Relaxed structures: Ag3Sn with Au on 4 of 18 Ag sites and Sb on 2 of 6 Sn sites

The cell and atoms relaxed within their starting symmetry. The learned potential PET-MAD chose the sites of any additives.

The crystal (Ag14Au4Sb2Sn4), relaxed in r2SCAN:
24
Lattice="7.1489 -0.0357 0.0557 3.2502 6.9434 -0.0036 0.6426 1.543 9.1875" pbc="T T T"
Ag 4.6 5.066 0.293
Au 2.334 3.138 0.465
Sb 6.55 2.834 1.096
Ag 4.173 0.985 1.284
Ag 1.367 0.671 1.844
Sb 9.397 5.741 2.065
Ag 6.441 5.447 2.582
Ag 4.16 3.563 2.778
Ag 8.479 3.209 3.409
Au 6.169 1.352 3.702
Sn 3.29 1.06 4.18
Ag 4.181 6.158 4.317
Ag 8.455 5.766 4.922
Sn 6.081 3.92 5.119
Au 3.22 3.648 5.6
Ag 0.928 1.776 5.846
Ag 5.249 1.385 6.486
Au 6.169 6.49 6.668
Sn 3.305 6.153 7.157
Ag 8.066 4.311 7.381
Ag 5.263 3.968 7.958
Sn 2.909 2.166 8.127
Ag 7.135 1.818 8.677
Ag 8.081 6.897 8.928
